Relaxed structures from a DFT study of MoF6 adsorbed on bare Cu(111)

They can include metastable forms and reference structures, such as a clean host or a free molecule. Learned potentials proposed many of the starting structures, and made any amorphous part.

A slab (Cu64F6Mo), relaxed in r2SCAN+rVV10 with the first 32 atoms held:
71
Lattice="10.07 0 0 -5.035 8.7209 0 0 0 27" pbc="T T F"
Cu 0 1.454 5
Cu 2.518 1.454 5
Cu 5.035 1.454 5
Cu 7.553 1.454 5
Cu -1.259 3.634 5
Cu 1.259 3.634 5
Cu 3.776 3.634 5
Cu 6.294 3.634 5
Cu -2.518 5.814 5
Cu 0 5.814 5
Cu 2.518 5.814 5
Cu 5.035 5.814 5
Cu -3.776 7.994 5
Cu -1.259 7.994 5
Cu 1.259 7.994 5
Cu 3.776 7.994 5
Cu 1.259 0.727 7.056
Cu 3.776 0.727 7.056
Cu 6.294 0.727 7.056
Cu 8.811 0.727 7.056
Cu 0 2.907 7.056
Cu 2.518 2.907 7.056
Cu 5.035 2.907 7.056
Cu 7.553 2.907 7.056
Cu -1.259 5.087 7.056
Cu 1.259 5.087 7.056
Cu 3.776 5.087 7.056
Cu 6.294 5.087 7.056
Cu -2.518 7.267 7.056
Cu 0 7.267 7.056
Cu 2.518 7.267 7.056
Cu 5.035 7.267 7.056
Cu 2.492 0.015 9.104
Cu 5 0.011 9.128
Cu 7.508 0.016 9.105
Cu 10.035 0.023 9.083
Cu 1.222 2.2 9.083
Cu 3.741 2.199 9.088
Cu 6.26 2.2 9.089
Cu 8.778 2.2 9.084
Cu -0.036 4.391 9.105
Cu 2.482 4.38 9.088
Cu 5.001 4.38 9.093
Cu 7.519 4.38 9.089
Cu -1.286 6.566 9.128
Cu 1.215 6.566 9.127
Cu 3.742 6.562 9.088
Cu 6.26 6.562 9.088
Cu -0.045 1.479 11.113
Cu 2.464 1.497 11.106
Cu 4.991 1.511 11.101
Cu 7.517 1.497 11.107
Cu -1.313 3.643 11.108
Cu 1.225 3.642 11.107
Cu 3.735 3.66 11.123
Cu 6.247 3.661 11.125
Cu -2.589 5.824 11.102
Cu 2.501 5.824 11.099
Cu 4.992 5.837 11.123
Cu -3.84 8.019 11.105
Cu 3.752 8.02 11.107
Cu -0.043 5.81 11.168
Cu -1.328 8.034 11.169
Cu 1.241 8.034 11.168
F -0.036 5.792 13.287
F -1.339 8.041 13.286
F 1.262 8.044 13.285
Mo -0.038 7.294 14.504
F 4.995 0.129 15.483
F -1.384 6.519 15.488
F 1.312 6.517 15.48

A slab (Cu64F6Mo), relaxed in r2SCAN+rVV10 with the first 32 atoms held:
71
Lattice="10.07 0 0 -5.035 8.7209 0 0 0 27" pbc="T T F"
Cu 0 1.454 5
Cu 2.518 1.454 5
Cu 5.035 1.454 5
Cu 7.553 1.454 5
Cu -1.259 3.634 5
Cu 1.259 3.634 5
Cu 3.776 3.634 5
Cu 6.294 3.634 5
Cu -2.518 5.814 5
Cu 0 5.814 5
Cu 2.518 5.814 5
Cu 5.035 5.814 5
Cu -3.776 7.994 5
Cu -1.259 7.994 5
Cu 1.259 7.994 5
Cu 3.776 7.994 5
Cu 1.259 0.727 7.056
Cu 3.776 0.727 7.056
Cu 6.294 0.727 7.056
Cu 8.811 0.727 7.056
Cu 0 2.907 7.056
Cu 2.518 2.907 7.056
Cu 5.035 2.907 7.056
Cu 7.553 2.907 7.056
Cu -1.259 5.087 7.056
Cu 1.259 5.087 7.056
Cu 3.776 5.087 7.056
Cu 6.294 5.087 7.056
Cu -2.518 7.267 7.056
Cu 0 7.267 7.056
Cu 2.518 7.267 7.056
Cu 5.035 7.267 7.056
Cu 2.492 0.014 9.106
Cu 4.991 0.015 9.106
Cu 7.518 0.02 9.085
Cu 10.034 0.021 9.084
Cu 1.221 2.198 9.084
Cu 3.741 2.199 9.093
Cu 6.262 2.199 9.086
Cu 8.776 2.2 9.085
Cu -0.036 4.392 9.105
Cu 2.482 4.381 9.091
Cu 5.001 4.381 9.093
Cu 7.517 4.391 9.107
Cu -1.295 6.561 9.15
Cu 1.214 6.556 9.105
Cu 3.741 6.565 9.084
Cu 6.269 6.556 9.106
Cu -0.047 1.478 11.117
Cu 2.465 1.498 11.109
Cu 4.999 1.498 11.109
Cu 7.51 1.478 11.119
Cu -1.303 3.632 11.099
Cu 1.226 3.642 11.108
Cu 6.237 3.643 11.11
Cu 3.732 3.659 11.123
Cu 2.494 5.838 11.108
Cu 4.97 5.838 11.109
Cu -3.844 8.033 11.099
Cu 1.238 8.033 11.099
Cu 3.731 8.023 11.117
Cu -2.59 5.823 11.168
Cu -0.015 5.822 11.168
Cu -1.303 8.052 11.169
F -2.601 5.816 13.288
F -0.004 5.817 13.285
F -1.303 8.067 13.288
Mo -1.301 6.566 14.506
F -1.297 5.011 15.486
F -2.65 7.345 15.483
F 0.05 7.342 15.483

A slab (Cu64F6Mo, net moment 1.1 μB), relaxed in r2SCAN+rVV10 with the first 32 atoms held:
71
Lattice="10.07 0 0 -5.035 8.7209 0 0 0 27" pbc="T T F"
Cu 0 1.454 5
Cu 2.518 1.454 5
Cu 5.035 1.454 5
Cu 7.553 1.454 5
Cu -1.259 3.634 5
Cu 1.259 3.634 5
Cu 3.776 3.634 5
Cu 6.294 3.634 5
Cu -2.518 5.814 5
Cu 0 5.814 5
Cu 2.518 5.814 5
Cu 5.035 5.814 5
Cu -3.776 7.994 5
Cu -1.259 7.994 5
Cu 1.259 7.994 5
Cu 3.776 7.994 5
Cu 1.259 0.727 7.056
Cu 3.776 0.727 7.056
Cu 6.294 0.727 7.056
Cu 8.811 0.727 7.056
Cu 0 2.907 7.056
Cu 2.518 2.907 7.056
Cu 5.035 2.907 7.056
Cu 7.553 2.907 7.056
Cu -1.259 5.087 7.056
Cu 1.259 5.087 7.056
Cu 3.776 5.087 7.056
Cu 6.294 5.087 7.056
Cu -2.518 7.267 7.056
Cu 0 7.267 7.056
Cu 2.518 7.267 7.056
Cu 5.035 7.267 7.056
Cu 2.495 0.013 9.105
Cu 5.002 0.009 9.13
Cu 7.507 0.014 9.107
Cu 10.035 0.023 9.082
Cu 1.223 2.199 9.083
Cu 3.742 2.198 9.088
Cu 6.26 2.198 9.09
Cu 8.779 2.199 9.084
Cu -0.035 4.393 9.107
Cu 2.482 4.38 9.088
Cu 5.001 4.38 9.092
Cu 7.521 4.38 9.089
Cu -1.283 6.566 9.129
Cu 1.214 6.567 9.13
Cu 3.742 6.562 9.087
Cu 6.261 6.562 9.088
Cu -0.043 1.479 11.112
Cu 2.466 1.496 11.106
Cu 4.991 1.513 11.101
Cu 7.52 1.499 11.106
Cu -1.312 3.641 11.106
Cu 1.227 3.64 11.107
Cu 3.736 3.659 11.123
Cu 6.248 3.66 11.124
Cu -2.591 5.821 11.099
Cu 2.505 5.821 11.098
Cu 4.993 5.835 11.122
Cu -3.841 8.019 11.104
Cu 3.756 8.019 11.105
Cu -0.04 5.806 11.169
Cu -1.328 8.036 11.17
Cu 1.246 8.035 11.172
F -0.091 5.797 13.236
F -1.367 7.974 13.236
F 1.294 8.075 13.217
Mo -0.018 7.303 14.488
F 4.89 0.211 15.311
F 1.35 6.398 15.3
F -1.284 6.555 15.622

A slab (Cu64F6Mo, net moment 0.9 μB), relaxed in rev-vdW-DF2 with the first 32 atoms held:
71
Lattice="10.204 0 0 -5.102 8.8369 0 0 0 27.3591" pbc="T T F"
Cu 0 1.473 5.066
Cu 2.551 1.473 5.066
Cu 5.102 1.473 5.066
Cu 7.653 1.473 5.066
Cu -1.276 3.682 5.066
Cu 1.276 3.682 5.066
Cu 3.826 3.682 5.066
Cu 6.378 3.682 5.066
Cu -2.551 5.891 5.066
Cu 0 5.891 5.066
Cu 2.551 5.891 5.066
Cu 5.102 5.891 5.066
Cu -3.826 8.1 5.066
Cu -1.276 8.1 5.066
Cu 1.276 8.1 5.066
Cu 3.826 8.1 5.066
Cu 1.276 0.737 7.15
Cu 3.826 0.737 7.15
Cu 6.378 0.737 7.15
Cu 8.928 0.737 7.15
Cu 0 2.946 7.15
Cu 2.551 2.946 7.15
Cu 5.102 2.946 7.15
Cu 7.653 2.946 7.15
Cu -1.276 5.155 7.15
Cu 1.276 5.155 7.15
Cu 3.826 5.155 7.15
Cu 6.378 5.155 7.15
Cu -2.551 7.364 7.15
Cu 0 7.364 7.15
Cu 2.552 7.364 7.15
Cu 5.102 7.364 7.15
Cu 2.529 0.012 9.222
Cu 5.07 0.008 9.246
Cu 7.612 0.013 9.224
Cu 10.172 0.02 9.201
Cu 1.242 2.226 9.201
Cu 3.794 2.225 9.206
Cu 6.347 2.226 9.208
Cu 8.899 2.226 9.203
Cu -0.032 4.447 9.223
Cu 2.519 4.435 9.206
Cu 5.071 4.436 9.212
Cu 7.623 4.436 9.208
Cu 3.796 6.647 9.206
Cu 6.347 6.647 9.206
Cu -1.299 6.651 9.245
Cu 1.234 6.651 9.246
Cu 5.064 1.526 11.249
Cu -2.617 5.897 11.248
Cu 2.54 5.897 11.247
Cu -0.039 1.494 11.262
Cu 2.503 1.512 11.253
Cu 7.623 1.511 11.256
Cu -1.324 3.687 11.255
Cu 1.247 3.687 11.255
Cu 3.791 3.705 11.271
Cu 6.336 3.705 11.273
Cu -0.038 5.883 11.311
Cu 5.064 5.91 11.271
Cu -3.885 8.121 11.253
Cu -1.339 8.136 11.31
Cu 1.263 8.136 11.313
Cu 3.807 8.122 11.255
F -0.046 5.861 13.465
F -1.36 8.145 13.46
F 1.271 8.138 13.474
Mo -0.052 7.38 14.69
F 5.046 0.109 15.681
F -1.421 6.597 15.662
F 1.3 6.592 15.683

A slab (Cu64F6Mo, net moment 1.1 μB), relaxed in vdW-DF2 with the first 32 atoms held:
71
Lattice="10.6168 0 0 -5.3084 9.1944 0 0 0 28.4661" pbc="T T F"
Cu 0 1.533 5.271
Cu 2.655 1.533 5.271
Cu 5.308 1.533 5.271
Cu 7.963 1.533 5.271
Cu -1.327 3.831 5.271
Cu 1.327 3.831 5.271
Cu 3.981 3.831 5.271
Cu 6.636 3.831 5.271
Cu -2.655 6.13 5.271
Cu 0 6.13 5.271
Cu 2.655 6.13 5.271
Cu 5.308 6.13 5.271
Cu -3.981 8.428 5.271
Cu -1.327 8.428 5.271
Cu 1.327 8.428 5.271
Cu 3.981 8.428 5.271
Cu 1.327 0.766 7.439
Cu 3.981 0.766 7.439
Cu 6.636 0.766 7.439
Cu 9.289 0.766 7.439
Cu 0 3.065 7.439
Cu 2.655 3.065 7.439
Cu 5.308 3.065 7.439
Cu 7.963 3.065 7.439
Cu -1.327 5.363 7.439
Cu 1.327 5.363 7.439
Cu 3.981 5.363 7.439
Cu 6.636 5.363 7.439
Cu -2.655 7.662 7.439
Cu 0 7.662 7.439
Cu 2.655 7.662 7.439
Cu 5.308 7.662 7.439
Cu 2.646 0.005 9.594
Cu 7.929 0.004 9.599
Cu 10.597 0.016 9.567
Cu 1.304 2.308 9.568
Cu 3.96 2.309 9.574
Cu 6.617 2.308 9.576
Cu 9.274 2.308 9.569
Cu -0.02 4.623 9.597
Cu 2.633 4.607 9.573
Cu 5.288 4.609 9.582
Cu 7.945 4.608 9.576
Cu -1.336 6.914 9.627
Cu 1.295 6.916 9.63
Cu 3.962 6.909 9.573
Cu 6.616 6.91 9.574
Cu -0.019 9.193 9.629
Cu -0.019 1.544 11.725
Cu 2.621 1.569 11.713
Cu 5.287 1.592 11.701
Cu 7.957 1.571 11.711
Cu -1.361 3.819 11.712
Cu 1.322 3.818 11.714
Cu 3.965 3.844 11.737
Cu 6.61 3.845 11.737
Cu -2.717 6.117 11.699
Cu 2.676 6.115 11.699
Cu 5.289 6.137 11.737
Cu -4.03 8.44 11.711
Cu 3.993 8.439 11.711
Cu -0.018 6.09 11.764
Cu -1.39 8.466 11.761
Cu 1.351 8.463 11.77
F -1.38 8.407 13.949
F 1.348 8.468 13.923
F -0.062 6.133 13.955
Mo -0.005 7.687 15.208
F 5.23 0.141 16.103
F 1.387 6.805 16.106
F -1.332 6.923 16.334
